Relaxed crystal structures

CaCuN (I4/mmm), relaxed in r2SCAN:
{"group": "I4/mmm", "cell": {"a": 8.833, "c": 4.949}, "sites": [["Ca", "8j", 0.1839, 0.5, 0], ["Cu", "8h", 0.15, 0.15, 0], ["N", "8i", 0.2989, 0, 0]]}

SrCaCu2N2 (P-4m2), relaxed in r2SCAN:
{"group": "P-4m2", "cell": {"a": 3.701, "c": 7.093}, "sites": [["Ca", "1a", 0, 0, 0], ["Sr", "1d", 0, 0, 0.5], ["Cu", "2f", 0.5, 0.5, 0.2334], ["N", "2g", 0, 0.5, 0.2316]]}

Li2CaBeN2 (R-3m), relaxed in r2SCAN:
{"group": "R-3m", "cell": {"a": 3.629, "c": 17.804}, "sites": [["Be", "3a", 0, 0, 0], ["Ca", "3b", 0, 0, 0.5], ["N", "6c", 0, 0, 0.0857], ["Li", "6c", 0, 0, 0.2676]]}

CaCu2MgN2 (P-4m2), relaxed in r2SCAN:
{"group": "P-4m2", "cell": {"a": 3.608, "c": 6.247}, "sites": [["Ca", "1a", 0, 0, 0], ["Mg", "1d", 0, 0, 0.5], ["Cu", "2f", 0.5, 0.5, 0.2627], ["N", "2g", 0, 0.5, 0.2895]]}

Li2CaBeN2 (P21), relaxed in r2SCAN:
{"group": "P2_1", "cell": {"a": 4.74, "b": 4.622, "c": 6.058, "beta": 99.44}, "sites": [["N", "2a", 0.2007, 0.04, 0.9406], ["N", "2a", 0.2545, 0.2862, 0.3734], ["Be", "2a", 0.0608, 0.2766, 0.1172], ["Li", "2a", 0.9262, 0.5484, 0.398], ["Li", "2a", 0.4775, 0.7649, 0.8636], ["Ca", "2a", 0.3982, 0.7836, 0.3002]]}

Li2CaBeN2 (Pnnm), relaxed in r2SCAN:
{"group": "Pnnm", "cell": {"a": 5.129, "b": 7.262, "c": 3.622}, "sites": [["Li", "4g", 0.4486, 0.2188, 0], ["Ca", "2a", 0, 0, 0], ["Be", "2c", 0, 0.5, 0], ["N", "4g", 0.221, 0.6403, 0]]}

Li2CaBeN2 (P-421m), relaxed in r2SCAN:
{"group": "P-42_1m", "cell": {"a": 4.928, "c": 5.976}, "sites": [["Ca", "2a", 0, 0, 0], ["Li", "2b", 0, 0, 0.5], ["Be", "2c", 0, 0.5, 0.27], ["Li", "2c", 0, 0.5, 0.6543], ["N", "4e", 0.2193, 0.7193, 0.2711]]}

Li2CaBeN2 (P21/c), relaxed in r2SCANh:
{"group": "P2_1/c", "cell": {"a": 4.593, "b": 5.501, "c": 5.926, "beta": 87.44}, "sites": [["Be", "2b", 0.5, 0, 0], ["Ca", "2d", 0.5, 0, 0.5], ["N", "4e", 0.2654, 0.1146, 0.1539], ["Li", "4e", 0.0456, 0.1544, 0.8588]]}
